Relaxed crystal structures

InTa3Si6N12 (P-62m), relaxed in r2SCAN+rVV10:
{"group": "P-62m", "cell": {"a": 5.098, "c": 12.113}, "sites": [["Ta", "1a", 0, 0, 0], ["Ta", "2c", "1/3", "2/3", 0], ["N", "6i", 0.3336, 0, 0.1046], ["Si", "6i", 0.3343, 0, 0.2443], ["N", "6i", 0.6679, 0, 0.2905], ["In", "1b", 0, 0, 0.5]]}

TaSi2N4 (P-6m2), relaxed in r2SCAN+rVV10:
{"group": "P-6m2", "cell": {"a": 2.946, "c": 10.456}, "sites": [["Ta", "1a", 0, 0, 0], ["N", "2h", "1/3", "2/3", 0.12], ["Si", "2h", "1/3", "2/3", 0.2861], ["N", "2i", "2/3", "1/3", 0.3319]]}

KMo3Si6N12 (P-62m), relaxed in r2SCAN+rVV10:
{"group": "P-62m", "cell": {"a": 5.021, "c": 12.412}, "sites": [["Mo", "1a", 0, 0, 0], ["Mo", "2c", "1/3", "2/3", 0], ["N", "6i", 0.3337, 0, 0.0999], ["Si", "6i", 0.3342, 0, 0.2377], ["N", "6i", 0.6679, 0, 0.2817], ["K", "1b", 0, 0, 0.5]]}

NaMo3Si6N12 (P-62m), relaxed in r2SCAN+rVV10:
{"group": "P-62m", "cell": {"a": 5.026, "c": 11.128}, "sites": [["Mo", "1a", 0, 0, 0], ["Mo", "2c", "1/3", "2/3", 0], ["N", "6i", 0.3341, 0, 0.1112], ["Si", "6i", 0.3357, 0, 0.2642], ["N", "6i", 0.6694, 0, 0.3155], ["Na", "1b", 0, 0, 0.5]]}

NaTiW3Si8N16 (P-6m2), relaxed in r2SCAN+rVV10:
{"group": "P-6m2", "cell": {"a": 5.793, "c": 11.103}, "sites": [["Ti", "1a", 0, 0, 0], ["W", "3j", 0.4997, 0.5003, 0], ["N", "6n", 0.1668, 0.8332, 0.1104], ["N", "2i", "2/3", "1/3", 0.1139], ["Si", "6n", 0.1676, 0.8324, 0.2628], ["Si", "2i", "2/3", "1/3", 0.269], ["N", "6n", 0.8348, 0.1652, 0.3156], ["N", "2h", "1/3", "2/3", 0.3135], ["Na", "1b", 0, 0, 0.5]]}

KTiW3Si8N16 (P-6m2), relaxed in r2SCAN+rVV10:
{"group": "P-6m2", "cell": {"a": 5.795, "c": 11.923}, "sites": [["Ti", "1a", 0, 0, 0], ["W", "3j", 0.4995, 0.5005, 0], ["N", "6n", 0.167, 0.833, 0.103], ["N", "2i", "2/3", "1/3", 0.1053], ["Si", "6n", 0.1673, 0.8327, 0.2451], ["Si", "2i", "2/3", "1/3", 0.2493], ["N", "6n", 0.8342, 0.1658, 0.2935], ["N", "2h", "1/3", "2/3", 0.2929], ["K", "1b", 0, 0, 0.5]]}

KTiW6Si14N28 (P-6), relaxed in r2SCAN+rVV10:
{"group": "P-6", "cell": {"a": 7.661, "c": 11.908}, "sites": [["Ti", "1a", 0, 0, 0], ["W", "3j", 0.2853, 0.8565, 0], ["W", "3j", 0.712, 0.1418, 0], ["N", "6l", 0.1919, 0.2397, 0.103], ["N", "6l", 0.4748, 0.0952, 0.1051], ["N", "2h", "1/3", "2/3", 0.1049], ["Si", "6l", 0.1913, 0.239, 0.2455], ["Si", "6l", 0.476, 0.0952, 0.25], ["Si", "2h", "1/3", "2/3", 0.2501], ["N", "6l", 0.8108, 0.7636, 0.2931], ["N", "6l", 0.5243, 0.905, 0.2928], ["N", "2i", "2/3", "1/3", 0.2928], ["K", "1b", 0, 0, 0.5]]}

NaTiW5Si12N24 (Pmm2), relaxed in r2SCAN+rVV10:
{"group": "Pmm2", "cell": {"a": 8.687, "b": 11.029, "c": 5.016}, "sites": [["Ti", "1a", 0, 0, 0.0056], ["W", "2e", 0.3339, 0, -0.0016], ["W", "2e", 0.1679, 0, 0.5022], ["W", "1c", 0.5, 0, 0.4981], ["N", "2g", 0, 0.1114, 0.3384], ["N", "4i", 0.3331, 0.1137, 0.3316], ["N", "4i", 0.1679, 0.1109, 0.8339], ["N", "2h", 0.5, 0.1135, 0.8315], ["Si", "2g", 0, 0.2648, 0.336], ["Si", "4i", 0.3335, 0.2705, 0.3331], ["Si", "4i", 0.1676, 0.2645, 0.833], ["Si", "2h", 0.5, 0.2704, 0.8325], ["N", "2g", 0, 0.3167, 0.6701], ["N", "4i", 0.3326, 0.3159, 0.6667], ["N", "4i", 0.1649, 0.317, 0.1657], ["N", "2h", 0.5, 0.3163, 0.1659], ["Na", "1b", 0, 0.5, -0.003]]}

LiTiW6Si14N28 (R3), relaxed in r2SCAN+rVV10:
{"group": "R3", "cell": {"a": 7.664, "c": 31.167}, "sites": [["Ti", "3a", 0, 0, -0.0007], ["W", "9b", 0.7148, 0.1437, 0], ["W", "9b", 0.2882, 0.8585, 0.0003], ["N", "9b", 0.8089, 0.7609, 0.0391], ["N", "9b", 0.8071, 0.7593, 0.9603], ["N", "9b", 0.5263, 0.9052, 0.0406], ["N", "9b", 0.524, 0.9036, 0.9604], ["N", "3a", 0, 0, 0.7067], ["N", "3a", 0, 0, 0.6265], ["Si", "9b", 0.807, 0.7588, 0.0932], ["Si", "9b", 0.8094, 0.7621, 0.9052], ["Si", "9b", 0.5246, 0.9046, 0.0961], ["Si", "9b", 0.5267, 0.9079, 0.9055], ["Si", "3a", 0, 0, 0.7622], ["Si", "3a", 0, 0, 0.5708], ["N", "9b", 0.1867, 0.2333, 0.1123], ["N", "9b", 0.1908, 0.2384, 0.8885], ["N", "9b", 0.4762, 0.0951, 0.1117], ["N", "9b", 0.4763, 0.0943, 0.8882], ["N", "3a", 0, 0, 0.4456], ["N", "3a", 0, 0, 0.2217], ["Li", "3a", 0, 0, 0.1592]]}

NaTiW5Si12N24 (Pm), relaxed in r2SCAN+rVV10:
{"group": "Pm", "cell": {"a": 5.016, "b": 8.687, "c": 11.179, "beta": 98.9}, "sites": [["Ti", "1a", 0.0042, 0, -0.0002], ["W", "2c", 0.998, 0.3338, -0.0009], ["W", "2c", 0.5026, 0.1682, 0.0001], ["W", "1b", 0.498, 0.5, -0.0003], ["N", "1a", 0.3768, 0, 0.1115], ["N", "1a", 0.2997, 0, 0.8915], ["N", "2c", 0.3704, 0.3333, 0.1132], ["N", "2c", 0.2929, 0.3332, 0.8863], ["N", "2c", 0.8722, 0.168, 0.1102], ["N", "2c", 0.7944, 0.1677, 0.8875], ["N", "1b", 0.8706, 0.5, 0.1127], ["N", "1b", 0.7918, 0.5, 0.8859], ["Si", "1a", 0.4275, 0, 0.2643], ["Si", "1a", 0.2431, 0, 0.7404], ["Si", "2c", 0.4262, 0.3336, 0.2698], ["Si", "2c", 0.2405, 0.3335, 0.7298], ["Si", "2c", 0.924, 0.1678, 0.2636], ["Si", "2c", 0.7404, 0.1667, 0.7327], ["Si", "1b", 0.9255, 0.5, 0.2694], ["Si", "1b", 0.7391, 0.5, 0.729], ["N", "1a", 0.7795, 0, 0.3159], ["N", "1a", 0.553, 0, 0.6833], ["N", "2c", 0.7754, 0.3326, 0.315], ["N", "2c", 0.5573, 0.3327, 0.6832], ["N", "2c", 0.2748, 0.1649, 0.3164], ["N", "2c", 0.0591, 0.1643, 0.6838], ["N", "1b", 0.2747, 0.5, 0.3156], ["N", "1b", 0.0574, 0.5, 0.6838], ["Na", "1a", 0.1677, 0, 0.4943]]}

NaTiW5Si12N24 (Pm), relaxed in r2SCAN+rVV10:
{"group": "Pm", "cell": {"a": 8.688, "b": 11.043, "c": 5.017, "beta": 90}, "sites": [["Ti", "1a", -0.0003, 0, 0.0048], ["W", "1a", 0.3339, 0, 0.9984], ["W", "1a", 0.6664, 0, 0.9975], ["W", "1a", 0.1673, 0, 0.5028], ["W", "1a", 0.832, 0, 0.5025], ["W", "1a", 0.5004, 0, 0.4986], ["N", "2c", 0.0002, 0.1107, 0.3376], ["N", "2c", 0.3333, 0.1122, 0.3328], ["N", "2c", 0.6664, 0.1131, 0.3318], ["N", "2c", 0.168, 0.1112, 0.8346], ["N", "2c", 0.8321, 0.1121, 0.8323], ["N", "2c", 0.4994, 0.1138, 0.8309], ["Si", "2c", 0.9983, 0.2638, 0.3328], ["Si", "2c", 0.3344, 0.2668, 0.3325], ["Si", "2c", 0.6669, 0.2698, 0.333], ["Si", "2c", 0.1659, 0.2647, 0.8358], ["Si", "2c", 0.8332, 0.2676, 0.8334], ["Si", "2c", 0.5004, 0.2705, 0.8323], ["N", "2c", 0.0015, 0.3167, 0.6657], ["N", "2c", 0.3312, 0.3174, 0.6654], ["N", "2c", 0.6667, 0.3159, 0.666], ["N", "2c", 0.1664, 0.3161, 0.1697], ["N", "2c", 0.8339, 0.3147, 0.1668], ["N", "2c", 0.4994, 0.3153, 0.1663], ["Na", "1b", 0.159, 0.5, 0.5006]]}
